Relaxed structures: Cmcm Ca3VN3(100) on P42/nmc HfO2(100)

1 cell of Ca3VN3(100) on 3 of HfO2(100), with [001] along [001]; the film is strained by +3.6% and +2.1% in the plane and −1.7% along its normal. The learned potential PET-MAD placed the film on the substrate, for up to three pairs of terminations. DFT then relaxed up to 6 Å on each side of the interface, with the rest of the substrate held and the rest of the film rigid, and the same atoms of each slab alone.

The interface (36 Ca, 33 Hf, 36 N, 66 O and 12 V atoms), relaxed in r2SCAN+rVV10:
183
Lattice="0 5.1523 0 -10.6927 0 0 0 0 57.6" pbc="T T F"
O -8.911 0.911 6.766
O -5.347 0.911 6.766
O -1.782 0.911 6.766
O -8.912 3.343 6.832
O -5.348 3.343 6.832
O -1.783 3.343 6.832
Hf -7.129 2.046 7.106
Hf -3.565 2.046 7.106
Hf -0.001 2.046 7.106
Hf -8.91 4.676 8.371
Hf -5.346 4.676 8.371
Hf -1.782 4.676 8.371
O -10.692 0.693 8.618
O -7.127 0.693 8.618
O -3.563 0.693 8.618
O -7.129 3.313 8.665
O -3.565 3.313 8.665
O -0.001 3.313 8.665
O -8.912 4.135 10.431
O -5.348 4.135 10.431
O -1.784 4.135 10.431
O -8.91 1.568 10.588
O -5.346 1.568 10.588
O -1.782 1.568 10.588
Hf -10.691 2.522 10.598
Hf -7.126 2.522 10.598
Hf -3.562 2.522 10.598
Hf -8.911 0 12.271
Hf -5.346 0 12.271
Hf -1.782 0 12.271
O -7.128 1.038 12.271
O -3.564 1.038 12.271
O 0 1.038 12.271
O -7.128 3.615 12.271
O -3.564 3.615 12.271
O 0 3.615 12.271
O -8.911 1.538 14.053
O -5.346 1.538 14.053
O -1.782 1.538 14.053
Hf -7.128 2.576 14.053
Hf -3.564 2.576 14.053
Hf 0 2.576 14.053
O -8.911 4.114 14.053
O -5.346 4.114 14.053
O -1.782 4.114 14.053
Hf -8.911 0 15.835
Hf -5.346 0 15.835
Hf -1.782 0 15.835
O -7.128 1.038 15.835
O -3.564 1.038 15.835
O 0 1.038 15.835
O -7.128 3.615 15.835
O -3.564 3.615 15.835
O 0 3.615 15.835
O -8.911 1.538 17.617
O -5.346 1.538 17.617
O -1.782 1.538 17.617
Hf -7.128 2.576 17.617
Hf -3.564 2.576 17.617
Hf 0 2.576 17.617
O -8.911 4.114 17.617
O -5.346 4.114 17.617
O -1.782 4.114 17.617
Hf -8.911 0 19.399
Hf -5.346 0 19.399
Hf -1.782 0 19.399
O -7.128 1.038 19.399
O -3.564 1.038 19.399
O 0 1.038 19.399
O -7.128 3.615 19.399
O -3.564 3.615 19.399
O 0 3.615 19.399
O -8.916 1.519 21.117
O -1.806 1.522 21.143
Hf -0.062 2.52 21.098
O -8.915 4.075 21.144
Hf -7.158 2.562 21.168
Hf -3.501 2.622 21.182
O -5.266 4.139 21.246
O -1.818 4.144 21.169
O -5.367 1.558 21.354
O -0.068 3.562 22.855
O -7.187 3.668 22.922
Hf -8.963 4.98 22.946
O -10.636 0.995 23.001
O -7.341 1.103 23.144
O -3.051 3.236 23.086
Hf -5.579 5.127 23.052
O -3.659 0.637 23.226
Hf -1.744 4.899 23.309
O -5.204 3.624 24.398
Hf -0.004 2.426 24.544
O -9.013 3.874 24.598
O -1.748 1.317 24.736
Hf -3.657 2.151 24.697
Hf -7.377 2.623 24.792
O -5.551 1.156 25.067
O -1.294 3.909 25.102
O -9.081 1.524 25.426
Ca -4.892 4.517 26.334
N -6.929 3.41 26.662
N -3.661 2.617 26.767
Ca -1.254 4.101 27.414
Ca -5.761 1.744 27.521
Ca -9.607 1.411 27.767
V -3.013 1.586 28.085
N -1.268 1.356 28.157
N -9.514 4.014 28.178
V -7.745 4.001 28.156
N -4.132 1.411 29.507
N -6.838 3.86 29.707
Ca -4.126 4.01 29.917
Ca -7.052 1.373 30.101
Ca -1.275 1.388 30.536
Ca -9.831 3.968 30.498
N -9.514 1.398 30.768
N -1.564 3.99 30.814
V -8.799 1.394 32.4
N -6.958 1.367 32.398
Ca -4.413 1.385 32.401
Ca -6.73 3.956 32.402
N -4.189 3.965 32.4
V -2.349 3.951 32.401
N -9.602 1.38 34.014
N -1.537 3.954 34.01
Ca -1.419 1.37 34.171
Ca -9.718 3.971 34.174
Ca -6.77 1.372 34.803
Ca -4.374 3.973 34.804
N -4.264 1.384 34.965
N -6.884 3.949 34.967
Ca -9.76 1.385 36.576
V -3.453 1.394 36.575
N -1.612 1.367 36.573
N -9.535 3.965 36.575
V -7.696 3.951 36.576
Ca -1.384 3.956 36.577
N -4.255 1.38 38.189
N -6.883 3.954 38.185
Ca -6.765 1.37 38.346
Ca -4.372 3.971 38.349
Ca -1.424 1.372 38.978
Ca -9.72 3.973 38.979
N -9.611 1.384 39.14
N -1.538 3.949 39.142
N -6.958 1.367 40.748
V -8.799 1.394 40.75
Ca -4.413 1.385 40.751
Ca -6.73 3.956 40.752
N -4.189 3.965 40.75
V -2.349 3.951 40.751
N -9.602 1.38 42.364
N -1.537 3.954 42.36
Ca -1.419 1.37 42.522
Ca -9.718 3.971 42.524
Ca -6.77 1.372 43.153
Ca -4.374 3.973 43.154
N -4.264 1.384 43.315
N -6.884 3.949 43.317
Ca -9.76 1.385 44.926
V -3.453 1.394 44.925
N -1.612 1.367 44.924
N -9.535 3.965 44.925
V -7.696 3.951 44.926
Ca -1.384 3.956 44.927
N -4.282 1.382 46.515
N -6.867 3.951 46.515
Ca -6.796 1.379 46.648
Ca -4.345 3.961 46.649
Ca -1.407 1.378 47.311
Ca -9.738 3.959 47.314
N -9.572 1.381 47.459
N -1.578 3.953 47.455
N -6.933 1.37 48.989
Ca -4.502 1.38 48.976
N -4.214 3.949 48.988
Ca -6.645 3.956 48.979
V -8.755 1.377 49.075
V -2.391 3.952 49.074
N -9.73 1.351 50.562
N -1.419 3.939 50.563
Ca -1.273 1.367 50.833
Ca -9.873 3.948 50.841

The strained slab of Cmcm Ca3VN3(100) alone (36 Ca, 36 N and 12 V atoms), relaxed in r2SCAN+rVV10:
84
Lattice="0 5.1523 0 -10.6927 0 0 0 0 38.4" pbc="T T F"
Ca -6.647 1.386 7.029
Ca -4.54 3.965 7.033
N -4.4 1.352 7.269
N -6.788 3.934 7.266
V -3.423 1.395 8.771
N -1.599 1.386 8.85
V -7.757 3.969 8.774
Ca -9.864 1.396 8.894
N -9.58 3.965 8.856
Ca -1.314 3.972 8.887
N -4.225 1.397 10.393
N -6.946 3.969 10.391
Ca -6.779 1.393 10.53
Ca -4.39 3.974 10.532
Ca -1.486 1.393 11.214
Ca -9.701 3.976 11.219
N -1.536 3.969 11.346
N -9.651 1.397 11.35
V -8.814 1.408 12.937
N -6.973 1.38 12.935
Ca -4.428 1.399 12.938
Ca -6.745 3.97 12.939
N -4.204 3.979 12.937
V -2.364 3.964 12.938
N -1.552 3.968 14.547
N -9.617 1.393 14.551
Ca -1.434 1.384 14.709
Ca -9.733 3.985 14.711
Ca -6.785 1.386 15.34
Ca -4.389 3.987 15.341
N -4.279 1.397 15.502
N -6.899 3.962 15.504
Ca -9.774 1.399 17.113
V -3.468 1.408 17.113
N -1.627 1.38 17.111
N -9.55 3.979 17.112
V -7.71 3.964 17.113
Ca -1.399 3.97 17.114
N -4.27 1.393 18.726
N -6.898 3.968 18.722
Ca -6.78 1.384 18.884
Ca -4.387 3.985 18.886
Ca -1.439 1.386 19.515
Ca -9.735 3.987 19.516
N -9.626 1.397 19.677
N -1.553 3.962 19.679
V -8.814 1.408 21.288
N -6.973 1.38 21.286
Ca -4.428 1.399 21.289
Ca -6.745 3.97 21.289
N -4.204 3.979 21.288
V -2.364 3.964 21.288
N -9.617 1.393 22.901
N -1.552 3.968 22.897
Ca -1.434 1.384 23.059
Ca -9.733 3.985 23.061
Ca -6.785 1.386 23.69
Ca -4.389 3.987 23.691
N -4.279 1.397 23.853
N -6.899 3.962 23.854
Ca -9.774 1.399 25.464
V -3.468 1.408 25.463
N -1.627 1.38 25.461
N -9.55 3.979 25.463
V -7.71 3.964 25.463
Ca -1.399 3.97 25.464
N -4.297 1.396 27.052
N -6.882 3.965 27.052
Ca -6.811 1.393 27.185
Ca -4.359 3.975 27.186
Ca -1.422 1.391 27.848
Ca -9.753 3.973 27.852
N -9.587 1.394 27.996
N -1.593 3.967 27.992
N -6.947 1.384 29.526
Ca -4.517 1.394 29.513
Ca -6.659 3.97 29.516
N -4.229 3.962 29.525
V -8.77 1.391 29.612
V -2.406 3.966 29.611
N -9.745 1.365 31.099
N -1.434 3.953 31.1
Ca -1.288 1.381 31.371
Ca -9.888 3.962 31.378
